Relaxed point defects in AsSb3S4Br3Cl (P1)

Each is one defect in a periodic cell, named by the atoms that it adds and removes. Nearby atoms may have rearranged, and its site needn't be the most stable one. Unless it was free, the lattice is the bulk crystal's, which may come from another functional.

As in place of one Cl atom (As5Br12Cl3S16Sb12, charge +2), loosely relaxed in r2SCAN+rVV10:
48
Lattice="-8.1009 -7.921 -0.0059 -8.4396 7.9275 -0.0062 0.1959 -7.8732 -9.6376" pbc="T T T"
S -9.272 -11.906 -9.145
S -1.048 -7.908 -9.129
S -9.14 -7.701 -8.984
S -9.219 -4.248 -8.994
As -6.904 -7.215 -8.56
As -7.045 -3.445 -8.452
As -7.108 -11.449 -8.375
As -15.408 -7.44 -8.398
Br -4.041 -6.071 -8.06
Br -12.279 -10.081 -8.023
Br -3.99 -10.076 -8.028
Br -12.413 -6.114 -8.01
As -8.878 -5.985 -7.537
Cl -8.02 -10.081 -6.76
Cl -8.065 -2.2 -6.788
Cl -8.259 1.777 -6.739
Sb -11.293 -8.046 -6.157
Sb -2.986 -8.014 -6.208
Sb -3.047 -4.071 -6.178
Sb -11.386 -4.036 -6.201
S -5.295 -8.089 -5.286
S -5.361 -4.166 -5.26
S -13.668 -4.124 -5.279
S -5.483 -0.206 -5.25
S -10.831 -6.083 -4.469
S -10.94 -2.077 -4.475
S -2.533 -6.084 -4.442
S -2.679 -2.125 -4.424
Sb -13.245 -2.133 -3.555
Sb -4.808 -6.142 -3.472
Sb -4.981 -2.203 -3.515
Sb -5.027 1.799 -3.546
Br -7.984 -8.148 -3.152
Br -8.117 -3.98 -3.175
Br -8.09 -0.151 -3.152
Br -8.197 3.851 -3.213
Br -3.753 -4.157 -1.678
Br -12.013 -4.069 -1.734
Br -3.865 -0.17 -1.676
Br -12.132 -0.131 -1.694
Sb -9.109 1.939 -1.571
Sb -9.121 -2.254 -1.458
Sb -0.894 -1.814 -1.344
Sb -9.193 -5.971 -1.151
S -6.783 2.048 -0.654
S -7.023 5.941 -0.453
S -6.815 -5.99 -0.429
S -6.893 -2.105 -0.42

As in place of one Cl atom (As5Br12Cl3S16Sb12, charge +4), loosely relaxed in r2SCAN+rVV10:
48
Lattice="-8.1009 -7.921 -0.0059 -8.4396 7.9275 -0.0062 0.1959 -7.8732 -9.6376" pbc="T T T"
S -9.251 -11.845 -9.164
S -9.238 -4.191 -9.2
S -1.059 -7.896 -9.096
S -9.187 -7.816 -9.084
As -6.88 -7.782 -8.827
As -15.45 -7.455 -8.351
Br -12.007 -6.036 -8.366
As -7.126 -11.407 -8.343
As -7.146 -3.49 -8.337
Br -3.9 -10.034 -7.956
Br -4.012 -6.08 -7.993
Br -12.234 -10.01 -7.928
As -9.695 -5.956 -7.826
Cl -7.954 -10.122 -6.699
Cl -8.135 -2.239 -6.724
Cl -8.263 1.871 -6.748
Sb -2.961 -7.938 -6.221
Sb -3.055 -4.073 -6.196
Sb -11.146 -8.154 -5.952
Sb -11.232 -3.9 -6.005
S -5.268 -8.071 -5.272
S -13.558 -4.136 -5.304
S -5.392 -0.089 -5.297
S -5.364 -4.135 -5.239
S -2.55 -6.021 -4.415
S -10.915 -2.051 -4.36
S -10.757 -6.035 -4.35
S -2.649 -2.122 -4.344
Sb -4.999 1.823 -3.559
Sb -4.851 -6.106 -3.521
Sb -13.275 -2.081 -3.511
Sb -4.991 -2.178 -3.448
Br -8.138 -0.203 -3.307
Br -8.107 3.816 -3.249
Br -7.937 -8.148 -3.112
Br -8.053 -3.931 -3.062
Sb -9.024 1.848 -1.765
Br -3.885 -4.006 -1.69
Br -12.132 -0.188 -1.709
Br -3.827 -0.182 -1.655
Br -11.992 -4.006 -1.635
Sb -9.403 -2.249 -1.53
Sb -0.916 -1.793 -1.308
Sb -9.137 -5.962 -1.158
S -6.77 1.729 -0.667
S -6.767 -6.024 -0.376
S -6.995 -1.907 -0.431
S -7.054 5.859 -0.361

As in place of one Cl atom (As5Br12Cl3S16Sb12, charge -2), loosely relaxed in r2SCAN+rVV10:
48
Lattice="-8.1009 -7.921 -0.0059 -8.4396 7.9275 -0.0062 0.1959 -7.8732 -9.6376" pbc="T T T"
S -9.3 -11.978 -9.256
S -9.3 -8.02 -9.206
S -1.081 -7.995 -9.233
S -9.478 -4 -9.216
As -15.411 -7.852 -8.698
As -7.19 -11.698 -8.449
As -7.238 -7.513 -8.243
Br -12.298 -6.092 -8.076
Br -12.146 -9.982 -8.03
Br -3.954 -10.01 -8.027
Br -3.982 -6.08 -8.045
As -7.541 -4.186 -7.971
Cl -8.088 -10.18 -6.732
Cl -8.597 1.855 -6.679
Cl -8.369 -2.406 -6.557
As -8.178 -6.038 -6.52
Sb -10.989 -7.713 -6.302
Sb -2.79 -7.812 -6.233
Sb -11.243 -3.88 -6.234
Sb -2.883 -3.88 -6.245
S -5.169 -8.009 -5.393
S -13.611 -4.058 -5.38
S -5.255 -4.043 -5.416
S -5.347 -0.06 -5.398
S -2.558 -5.969 -4.453
S -10.867 -5.933 -4.451
S -10.912 -2.049 -4.454
S -2.58 -2.024 -4.481
Sb -4.923 -6.009 -3.679
Sb -4.919 -2.019 -3.679
Sb -5.139 1.879 -3.684
Sb -13.247 -2.046 -3.613
Br -7.968 -7.95 -3.309
Br -7.973 -4.171 -3.211
Br -7.992 -0.141 -3.104
Br -8.042 3.832 -3.061
Br -3.85 -4.08 -1.77
Br -12.177 -0.082 -1.789
Br -12.186 -4.006 -1.728
Br -3.944 -0.113 -1.744
Sb -9.069 -6.047 -1.459
Sb -9.159 -2.072 -1.292
Sb -9.224 1.906 -1.273
Sb -9.279 5.876 -1.297
S -6.792 -6.094 -0.473
S -6.87 -2.285 -0.41
S -7.017 6.121 -0.43
S -6.951 1.929 -0.278

As in place of one Cl atom (As5Br12Cl3S16Sb12, charge -4), loosely relaxed in r2SCAN+rVV10:
48
Lattice="-8.1009 -7.921 -0.0059 -8.4396 7.9275 -0.0062 0.1959 -7.8732 -9.6376" pbc="T T T"
S -1.133 -7.999 -9.285
S -9.342 -12.105 -9.249
S -9.489 -3.985 -9.24
S -9.34 -7.994 -9.12
As -15.468 -7.899 -8.705
As -7.181 -11.966 -8.479
Br -12.63 -5.735 -8.183
As -7.478 -4.108 -8.197
Br -4.046 -6.122 -8.057
Br -12.106 -9.997 -8.048
Br -3.964 -9.957 -8.036
As -7.336 -7.633 -8.038
Cl -8.186 -10.461 -6.651
Cl -8.365 -2.184 -6.732
Cl -8.543 1.757 -6.699
As -8.058 -5.932 -6.457
Sb -10.241 -7.392 -6.375
Sb -11.357 -4 -6.355
Sb -2.865 -3.765 -6.282
Sb -2.827 -7.856 -6.203
S -5.272 -4.031 -5.453
S -5.195 -7.994 -5.366
S -13.654 -4.055 -5.374
S -5.395 -0.081 -5.437
S -2.617 -2.057 -4.484
S -10.928 -2.042 -4.489
S -2.539 -5.999 -4.441
S -10.818 -5.851 -4.401
Sb -4.983 -1.974 -3.81
Sb -5.125 1.734 -3.797
Sb -4.873 -5.964 -3.674
Sb -13.215 -2.09 -3.595
Br -7.973 -7.904 -3.323
Br -8.015 -4.043 -3.202
Br -7.999 -0.169 -2.964
Br -8.069 3.847 -3.048
Br -3.831 -4.108 -1.76
Br -12.201 -3.963 -1.711
Br -12.215 -0.069 -1.718
Br -3.994 -0.108 -1.741
Sb -9.168 -6.09 -1.486
Sb -9.333 5.856 -1.382
Sb -9.159 -2.176 -1.224
Sb -9.271 1.851 -1.231
S -6.863 -6.068 -0.492
S -7.073 6.124 -0.498
S -6.909 -2.349 -0.307
S -7.021 1.924 -0.169

As in place of one Cl atom (As5Br12Cl3S16Sb12, charge +3, atomic moments summing to 0.6 μB), loosely relaxed in r2SCAN+rVV10:
48
Lattice="-8.1009 -7.921 -0.0059 -8.4396 7.9275 -0.0062 0.1959 -7.8732 -9.6376" pbc="T T T"
S -9.24 -11.842 -9.15
S -1.029 -7.886 -9.094
S -9.254 -7.786 -9.13
S -9.264 -4.241 -9.119
As -7.001 -7.569 -8.75
As -15.397 -7.429 -8.37
As -7.14 -3.5 -8.387
As -7.097 -11.384 -8.343
Br -12.193 -6.07 -8.076
Br -3.935 -10.052 -7.99
Br -12.245 -10.041 -7.971
Br -4.046 -6.096 -8.015
As -9.291 -6.025 -7.713
Cl -8.108 -2.229 -6.759
Cl -7.976 -10.072 -6.723
Cl -8.232 1.833 -6.737
Sb -2.975 -7.981 -6.205
Sb -3.069 -4.071 -6.202
Sb -11.199 -8.098 -6.051
Sb -11.281 -3.976 -6.113
S -5.28 -8.091 -5.273
S -13.588 -4.134 -5.294
S -5.422 -0.139 -5.277
S -5.37 -4.142 -5.246
S -10.776 -6.057 -4.398
S -2.548 -6.049 -4.426
S -10.918 -2.071 -4.412
S -2.656 -2.127 -4.393
Sb -5.003 1.817 -3.579
Sb -4.842 -6.128 -3.512
Sb -4.963 -2.188 -3.464
Sb -13.234 -2.107 -3.51
Br -8.121 -0.168 -3.268
Br -8.134 3.827 -3.268
Br -7.958 -8.14 -3.105
Br -8.056 -3.939 -3.09
Br -3.843 -4.078 -1.683
Br -11.993 -4.035 -1.664
Br -3.819 -0.187 -1.657
Br -12.154 -0.147 -1.692
Sb -9.089 1.901 -1.75
Sb -9.256 -2.232 -1.49
Sb -0.913 -1.788 -1.302
Sb -9.152 -5.954 -1.138
S -6.809 1.822 -0.682
S -6.776 -5.982 -0.391
S -6.944 -1.93 -0.394
S -7.045 5.862 -0.398

As in place of one Cl atom (As5Br12Cl3S16Sb12, charge -1, atomic moments summing to 0.5 μB), loosely relaxed in r2SCAN+rVV10:
48
Lattice="-8.1009 -7.921 -0.0059 -8.4396 7.9275 -0.0062 0.1959 -7.8732 -9.6376" pbc="T T T"
S -9.316 -11.954 -9.245
S -1.086 -7.971 -9.231
S -9.237 -7.928 -9.175
S -9.395 -4.011 -9.193
As -15.411 -7.805 -8.703
As -7.211 -11.686 -8.406
As -7.126 -7.477 -8.382
As -7.392 -4.022 -8.073
Br -12.174 -9.97 -8.024
Br -3.934 -10.023 -8.011
Br -12.322 -6.092 -8.042
Br -4.005 -6.085 -8.041
Cl -8.084 -10.166 -6.749
As -8.157 -5.935 -6.709
Cl -8.618 1.889 -6.684
Cl -8.252 -2.375 -6.611
Sb -11.196 -7.936 -6.243
Sb -2.817 -7.876 -6.228
Sb -2.908 -4.001 -6.209
Sb -11.277 -3.95 -6.218
S -5.192 -8.009 -5.367
S -5.282 -4.109 -5.373
S -13.617 -4.049 -5.351
S -5.423 -0.134 -5.35
S -10.922 -2.051 -4.455
S -2.647 -2.073 -4.456
S -10.881 -5.991 -4.446
S -2.55 -5.988 -4.44
Sb -4.896 -6.053 -3.595
Sb -4.979 -2.1 -3.601
Sb -13.255 -2.049 -3.603
Sb -5.109 1.884 -3.617
Br -8.01 -7.956 -3.326
Br -8.007 -4.147 -3.228
Br -8.007 -0.14 -3.131
Br -8.05 3.866 -3.105
Br -12.13 -0.071 -1.758
Br -3.834 -4.08 -1.731
Br -12.178 -4.036 -1.735
Br -3.975 -0.134 -1.74
Sb -9.086 -6.006 -1.45
Sb -9.129 -2.044 -1.257
Sb -9.185 1.945 -1.327
Sb -9.268 5.924 -1.299
S -6.805 -6.065 -0.485
S -7.001 6.18 -0.464
S -6.853 -2.274 -0.392
S -6.886 1.96 -0.4

S in place of one Sb atom (As4Br12Cl4S17Sb11, charge +1), loosely relaxed in r2SCAN+rVV10:
48
Lattice="-8.1009 -7.921 -0.0059 -8.4396 7.9275 -0.0062 0.1959 -7.8732 -9.6376" pbc="T T T"
S -9.304 -11.842 -9.187
S -9.336 -7.956 -9.209
S -1.101 -7.934 -9.175
S -9.425 -3.931 -9.214
As -7.186 -11.485 -8.402
As -15.533 -7.501 -8.392
As -7.236 -7.524 -8.412
As -7.319 -3.537 -8.434
Br -12.147 -6.11 -8.152
Br -4.043 -6.12 -8.081
Br -4.055 -10.199 -7.929
Br -12.341 -9.908 -7.943
Cl -8.048 -10.137 -6.676
Cl -8.233 -6.185 -6.687
Cl -8.223 -2.191 -6.7
Cl -8.359 1.746 -6.701
Sb -11.061 -8.064 -6.42
Sb -11.129 -3.962 -6.351
Sb -2.972 -7.947 -6.199
Sb -3.04 -4.087 -6.164
S -13.466 -4.415 -5.378
S -5.303 0.121 -5.376
S -5.289 -8.072 -5.348
S -5.369 -4.157 -5.341
S -10.843 -6.077 -4.453
S -10.9 -2.116 -4.497
S -2.641 -2.094 -4.489
S -2.623 -6.05 -4.431
S -12.874 -6.108 -4.242
Sb -5.052 -6.118 -3.745
Sb -13.122 -2.201 -3.356
Sb -4.856 -2.107 -3.342
Br -7.985 -4.13 -3.151
Br -8.106 3.777 -3.152
Br -7.912 -8.024 -3.144
Br -8.022 -0.085 -3.119
Br -12.14 -4.035 -1.696
Br -3.903 -4 -1.709
Br -12.229 -0.265 -1.733
Br -3.922 -0.237 -1.682
Sb -9.148 -1.934 -1.352
Sb -9.201 2.036 -1.383
Sb -9.116 -5.877 -1.287
Sb -0.909 -1.904 -1.327
S -6.813 -6.003 -0.353
S -6.868 -2.052 -0.364
S -6.951 1.904 -0.365
S -7.047 5.894 -0.396

S in place of one Sb atom (As4Br12Cl4S17Sb11, charge -1), loosely relaxed in r2SCAN+rVV10:
48
Lattice="-8.1009 -7.921 -0.0059 -8.4396 7.9275 -0.0062 0.1959 -7.8732 -9.6376" pbc="T T T"
S -9.125 -11.904 -9.303
S -9.301 -7.908 -9.271
S -9.45 -3.987 -9.141
S -1.169 -8.097 -9.002
As -6.993 -11.342 -8.514
As -7.225 -7.472 -8.464
As -7.337 -3.595 -8.381
As -7.572 0.225 -8.241
Br -12.082 -10.097 -8.07
Br -4.049 -10.06 -8.018
Br -12.348 -6.091 -8.028
Br -4.043 -6.105 -8.014
Cl -8.05 -10.12 -6.864
Cl -8.085 -6.184 -6.702
Cl -8.215 -2.365 -6.617
Cl -8.45 1.726 -6.642
Sb -11.158 -8.009 -6.232
Sb -2.974 -8.002 -6.202
Sb -11.292 -4.058 -6.188
Sb -2.929 -4.063 -6.179
S -5.274 -4.115 -5.389
S -5.388 -0.178 -5.371
S -5.31 -8.104 -5.319
S -13.63 -4.138 -5.343
S -10.783 -6.043 -4.464
S -2.594 -2.103 -4.473
S -2.61 -6.092 -4.415
S -10.956 -2.094 -4.438
Sb -4.958 -6.122 -3.59
Sb -13.296 -2.174 -3.6
Sb -4.981 -2.175 -3.646
Sb -5.007 1.805 -3.566
Br -7.871 -3.616 -3.464
Br -8.043 0.007 -3.228
Br -7.868 -8.072 -3.061
Br -8.099 3.834 -3.144
Br -3.884 -0.108 -1.777
Br -12.1 -4.114 -1.747
Br -3.892 -4.127 -1.726
Br -12.296 -0.1 -1.728
Sb -9.038 -1.966 -1.602
Sb -9.283 2.075 -1.298
Sb -0.913 -1.814 -1.247
S -8.736 -5.573 -0.973
S -6.79 -1.962 -0.504
S -6.957 1.962 -0.415
S -6.934 -6.088 -0.263
S -7.058 5.912 -0.285

S in place of one Sb atom (As4Br12Cl4S17Sb11, charge -3), loosely relaxed in r2SCAN+rVV10:
48
Lattice="-8.1009 -7.921 -0.0059 -8.4396 7.9275 -0.0062 0.1959 -7.8732 -9.6376" pbc="T T T"
S -9.24 -11.828 -9.196
S -1.113 -7.875 -9.174
S -9.227 -7.894 -9.127
S -9.46 -3.922 -9.042
As -7.067 -11.452 -8.517
As -15.488 -7.478 -8.496
As -6.987 -7.467 -8.535
Br -12.586 -6.231 -8.382
As -7.271 -3.472 -8.428
Br -4.121 -6.084 -8.11
Br -4.007 -10.06 -7.996
Br -12.322 -10.012 -8.016
Cl -7.898 -10.103 -6.802
Cl -7.694 -6.238 -6.772
Cl -8.254 1.823 -6.802
Cl -8.103 -2.094 -6.733
Sb -11.256 -7.478 -6.453
Sb -3.044 -4.032 -6.223
Sb -11.371 -0.369 -6.237
S -10.644 -5.174 -5.814
S -5.251 -8.138 -5.355
S -5.356 -4.124 -5.352
S -5.44 0.085 -5.349
S -13.681 -4.223 -5.23
S -2.561 -6.034 -4.506
S -2.625 -2.151 -4.517
S -10.879 -2.067 -4.473
S -10.799 -6.207 -4.052
Sb -13.174 -2.303 -3.696
Sb -4.887 -2.064 -3.683
Sb -4.83 -6.174 -3.639
Sb -5.234 1.946 -3.598
Br -8.06 -4.101 -3.19
Br -7.973 -8.096 -3.127
Br -8.12 -0.065 -3.118
Br -8.341 3.884 -3.051
Br -12.114 -0.048 -1.761
Br -3.908 -4.043 -1.708
Br -3.891 -0.233 -1.693
Br -12.121 -3.967 -1.613
Sb -9.163 -5.864 -1.356
Sb -9.234 -1.88 -1.324
Sb -1.034 -1.937 -1.26
Sb -9.366 2.078 -1.203
S -6.827 -6.009 -0.493
S -6.881 -2.074 -0.536
S -6.983 2.045 -0.463
S -7.111 5.911 -0.447

S in place of one Sb atom (As4Br12Cl4S17Sb11, charge -5), relaxed in r2SCAN+rVV10:
48
Lattice="-8.1009 -7.921 -0.0059 -8.4396 7.9275 -0.0062 0.1959 -7.8732 -9.6376" pbc="T T T"
S -9.349 -8.072 -9.223
S -0.869 -7.738 -9.127
S -9.432 -4.059 -9.131
S -9.039 -12.294 -8.877
As -7.159 -8.189 -8.863
As -15.217 -7.248 -8.681
As -6.774 -12.707 -8.404
As -7.369 -3.675 -8.386
Br -11.903 -10.089 -7.988
Br -3.842 -10.027 -8
Br -12.004 -6.12 -8.022
Br -3.906 -6.028 -8.013
Cl -8.145 -2.149 -6.795
Cl -8.35 -10.212 -6.508
Cl -8.464 -6.19 -6.346
Sb -2.737 -7.633 -6.161
Sb -10.758 -7.685 -6.127
Sb -11.236 -3.837 -6.13
Sb -2.614 -3.732 -6.091
Cl -8.834 1.636 -6.073
S -5.28 -7.914 -5.46
S -5.173 -3.955 -5.48
S -5.249 -0.086 -5.455
S -13.624 -4.123 -5.442
S -11.068 -2.013 -4.366
S -2.763 -5.992 -4.255
S -10.895 -5.908 -4.302
S -2.588 -1.977 -4.297
Sb -5.181 -5.936 -3.875
Br -7.94 -3.601 -3.757
Sb -5.23 1.837 -3.738
Sb -13.449 -1.998 -3.628
Sb -4.985 -2.021 -3.631
Br -8.269 -0.079 -3.189
Br -8.185 3.747 -3.1
Br -7.833 -8.12 -3.022
Br -12.537 -3.978 -1.818
Br -3.897 -3.944 -1.776
Br -12.456 -0.232 -1.754
Br -3.984 -0.074 -1.742
Sb -9.121 -2.629 -1.579
Sb -9.246 1.774 -1.274
S -9.426 -5.068 -1.141
Sb -0.88 -1.74 -1.092
S -6.404 -5.838 -0.643
S -6.89 -2.121 -0.605
S -6.935 1.645 -0.445
S -7.01 5.679 -0.341

S in place of one Sb atom (As4Br12Cl4S17Sb11, charge -2, atomic moments summing to 0.6 μB), loosely relaxed in r2SCAN+rVV10:
48
Lattice="-8.1009 -7.921 -0.0059 -8.4396 7.9275 -0.0062 0.1959 -7.8732 -9.6376" pbc="T T T"
S -9.235 -11.806 -9.202
S -9.293 -7.867 -9.155
S -1.11 -7.89 -9.21
S -9.44 -3.898 -9.117
As -7.069 -11.43 -8.496
As -15.484 -7.466 -8.505
As -7.104 -7.46 -8.454
Br -12.617 -6.254 -8.386
As -7.282 -3.456 -8.438
Br -4.125 -6.088 -8.097
Br -3.997 -10.096 -7.959
Br -12.267 -9.918 -7.996
Cl -7.906 -10.125 -6.761
Cl -8.111 -2.092 -6.758
Cl -8.274 1.831 -6.816
Cl -7.921 -6.18 -6.727
Sb -11.362 -7.598 -6.465
Sb -11.371 -0.33 -6.282
Sb -3.003 -4.072 -6.193
S -10.957 -5.102 -5.759
S -5.25 -8.116 -5.377
S -5.345 -4.132 -5.38
S -13.422 -4.315 -5.265
S -5.468 0.026 -5.309
S -2.554 -6.031 -4.491
S -2.623 -2.154 -4.512
S -10.828 -2.005 -4.478
S -10.805 -6.216 -4.034
Sb -4.855 -6.178 -3.669
Sb -13.091 -2.253 -3.698
Sb -4.888 -2.161 -3.644
Sb -5.2 1.831 -3.484
Br -7.939 -8.048 -3.159
Br -8.045 -4.079 -3.193
Br -8.088 -0.056 -3.133
Br -8.174 3.825 -3.146
Br -12.185 -0.089 -1.787
Br -3.903 -4.05 -1.714
Br -3.905 -0.236 -1.681
Br -12.131 -3.962 -1.615
Sb -9.143 -5.839 -1.362
Sb -9.216 -1.875 -1.318
Sb -0.97 -1.9 -1.303
Sb -9.302 2.092 -1.275
S -6.822 -5.992 -0.494
S -6.879 -2.01 -0.483
S -7.07 5.931 -0.453
S -6.97 1.995 -0.419

S in place of one Sb atom (As4Br12Cl4S17Sb11, charge -4, atomic moments summing to 0.6 μB), loosely relaxed in r2SCAN+rVV10:
48
Lattice="-8.1009 -7.921 -0.0059 -8.4396 7.9275 -0.0062 0.1959 -7.8732 -9.6376" pbc="T T T"
S -9.429 -11.86 -9.334
S -9.371 -8.039 -9.315
S -9.396 -4.143 -9.18
S -0.844 -8.108 -8.964
As -15.264 -7.457 -8.579
As -7.092 -11.874 -8.481
As -7.28 -7.912 -8.484
As -7.299 -3.832 -8.384
Br -3.854 -9.932 -8.06
Br -12.132 -9.958 -7.967
Br -12.113 -6.111 -8.009
Br -4.01 -6.002 -8.001
Cl -8.363 -9.871 -6.677
Cl -8.229 -6.262 -6.654
Cl -0.192 -5.613 -6.607
Cl -8.143 -2.447 -6.635
Sb -2.889 -7.9 -6.266
Sb -10.967 -7.985 -6.203
Sb -11.164 -4.033 -6.173
Sb -2.775 -3.992 -6.159
S -13.556 -4.132 -5.457
S -5.242 -7.942 -5.448
S -5.215 -4.042 -5.387
S -5.287 -0.129 -5.398
S -11.001 -2.028 -4.483
S -10.803 -5.97 -4.408
S -2.596 -5.986 -4.402
S -2.611 -2.059 -4.375
Sb -4.982 -6.017 -3.693
Sb -13.382 -2.116 -3.674
Sb -5.1 1.811 -3.676
Sb -4.993 -2.102 -3.596
Br -8.007 -0.009 -3.356
Br -7.832 -3.898 -3.242
Br -8.049 3.764 -3.174
Br -7.745 -8.063 -2.925
Br -12.347 -3.901 -1.881
Br -12.339 -0.147 -1.776
Br -3.928 -0.081 -1.778
Br -3.871 -4.045 -1.728
Sb -9.088 -2.186 -1.486
Sb -9.169 1.878 -1.365
Sb -9.229 6.048 -1.133
S -9.82 -5.534 -0.859
S -6.856 -2.078 -0.39
S -6.916 1.679 -0.388
S -6.942 5.583 -0.305
S -6.785 -5.681 -0.238

S in place of one As atom (As3Br12Cl4S17Sb12, charge +1), loosely relaxed in r2SCAN+rVV10:
48
Lattice="-8.1009 -7.921 -0.0059 -8.4396 7.9275 -0.0062 0.1959 -7.8732 -9.6376" pbc="T T T"
S -9.229 -11.874 -9.198
S -9.323 -7.893 -9.162
S -1.173 -7.911 -9.237
S -9.447 -3.955 -9.203
S -15.794 -7.475 -8.614
As -7.106 -11.405 -8.421
As -7.176 -7.441 -8.403
As -7.332 -3.508 -8.408
Br -3.981 -10.096 -8.01
Br -12.232 -10.048 -8.022
Br -12.312 -6.11 -7.996
Br -4.083 -6.097 -8.002
Cl -8.241 -2.165 -6.756
Cl -8.298 1.626 -6.798
Cl -7.988 -10.149 -6.734
Cl -8.107 -6.136 -6.72
Sb -11.172 -8.006 -6.218
Sb -2.924 -8.031 -6.191
Sb -11.277 -4.045 -6.233
Sb -3.023 -4.042 -6.239
S -5.252 -8.121 -5.323
S -13.596 -4.153 -5.318
S -5.337 -4.119 -5.318
S -5.394 -0.164 -5.32
S -2.537 -6.075 -4.467
S -10.882 -2.097 -4.452
S -2.609 -2.123 -4.45
S -10.803 -6.063 -4.448
Sb -4.854 -6.122 -3.601
Sb -13.204 -2.148 -3.593
Sb -4.925 -2.145 -3.588
Sb -5.023 1.805 -3.572
Br -8.177 3.882 -3.152
Br -7.922 -8.049 -3.141
Br -7.907 -4.176 -3.092
Br -8.041 -0.136 -3.148
Br -12.048 -4.104 -1.698
Br -3.871 -4.142 -1.695
Br -12.184 -0.14 -1.712
Br -3.859 -0.145 -1.654
Sb -9.245 -5.823 -1.424
Sb -0.883 -2.052 -1.436
Sb -9.169 -1.87 -1.299
Sb -9.28 2.004 -1.282
S -6.857 -2.006 -0.389
S -6.956 1.948 -0.402
S -7.071 5.898 -0.399
S -6.907 -6.224 -0.341

S in place of one As atom (As3Br12Cl4S17Sb12, charge -1), loosely relaxed in r2SCAN+rVV10:
48
Lattice="-8.1009 -7.921 -0.0059 -8.4396 7.9275 -0.0062 0.1959 -7.8732 -9.6376" pbc="T T T"
S -9.34 -11.835 -9.244
S -9.387 -7.992 -9.247
S -9.523 -4.112 -9.2
S -0.743 -8.013 -9.09
S -7.167 -0.418 -8.807
As -7.182 -8.006 -8.638
As -7.219 -11.948 -8.376
Br -3.921 -6.064 -8.066
As -7.523 -4.075 -8.096
Br -12.216 -9.931 -8.001
Br -3.927 -9.92 -8.024
Br -12.336 -6.076 -7.982
Cl -8.397 2.293 -6.766
Cl -8.355 -9.85 -6.671
Cl -8.348 -5.977 -6.656
Cl -8.3 -2.52 -6.595
Sb -11.119 -7.969 -6.253
Sb -2.906 -7.952 -6.255
Sb -11.272 -4.057 -6.175
Sb -2.862 -3.959 -6.178
S -5.231 -7.968 -5.365
S -5.265 -4.036 -5.387
S -13.63 -4.079 -5.343
S -5.383 -0.117 -5.344
S -2.534 -5.942 -4.453
S -10.956 -2.047 -4.458
S -10.833 -5.974 -4.423
S -2.624 -2.021 -4.427
Sb -4.878 -5.998 -3.651
Sb -13.272 -2.076 -3.611
Sb -4.969 -2.069 -3.608
Sb -5.075 1.847 -3.615
Br -8.026 -3.907 -3.257
Br -8.153 -0.02 -3.335
Br -7.774 -8.007 -2.958
Br -8.099 3.985 -3.047
Br -12.215 -3.992 -1.714
Br -3.789 -4.002 -1.717
Br -12.258 -0.061 -1.739
Br -3.834 -0.085 -1.74
Sb -9.172 -2.116 -1.442
Sb -9.252 1.753 -1.338
Sb -9.395 5.727 -1.311
Sb -8.98 -6.015 -1.231
S -6.899 -1.891 -0.469
S -6.755 -5.534 -0.375
S -6.971 1.752 -0.405
S -7.086 5.701 -0.199

S in place of one As atom (As3Br12Cl4S17Sb12, charge -3), loosely relaxed in r2SCAN+rVV10:
48
Lattice="-8.1009 -7.921 -0.0059 -8.4396 7.9275 -0.0062 0.1959 -7.8732 -9.6376" pbc="T T T"
S -9.329 -11.805 -9.279
S -9.421 -7.973 -9.326
S -9.452 -4.133 -9.212
S -0.724 -7.905 -8.799
As -7.131 -11.741 -8.661
As -7.336 -7.805 -8.479
As -7.334 -3.838 -8.394
Br -3.869 -9.936 -8.09
Br -3.932 -6.074 -8.068
Br -12.203 -9.954 -8.023
Br -12.297 -6.075 -8.022
S -7.43 0.091 -7.933
Cl -8.375 -9.795 -6.688
Cl -8.21 -6.26 -6.723
Cl -8.333 -2.674 -6.588
Cl -0.368 -5.331 -6.425
Sb -11.065 -8.105 -6.303
Sb -2.887 -7.97 -6.259
Sb -11.221 -4.121 -6.232
Sb -2.685 -4.073 -6.19
S -5.242 -8.02 -5.407
S -13.584 -4.133 -5.398
S -5.267 -4.067 -5.392
S -5.341 -0.165 -5.395
S -10.813 -6.022 -4.466
S -10.965 -2.077 -4.495
S -2.626 -5.987 -4.423
S -2.601 -2.056 -4.42
Sb -4.988 -5.976 -3.673
Sb -13.289 -2.107 -3.659
Sb -4.987 -2.137 -3.678
Sb -5.058 1.799 -3.645
Br -8.05 -3.873 -3.319
Br -8.078 -0.1 -3.349
Br -8.033 3.734 -3.163
Br -7.741 -8.038 -2.892
Br -3.832 -4.073 -1.752
Br -12.163 -4.031 -1.762
Br -12.312 -0.112 -1.772
Br -3.894 -0.08 -1.739
Sb -9.167 -2.081 -1.544
Sb -9.209 1.908 -1.433
Sb -9.056 -6.054 -1.113
Sb -9.311 5.949 -1.059
S -6.913 -2.006 -0.495
S -6.789 -5.581 -0.428
S -6.964 1.735 -0.424
S -7.035 5.63 -0.286
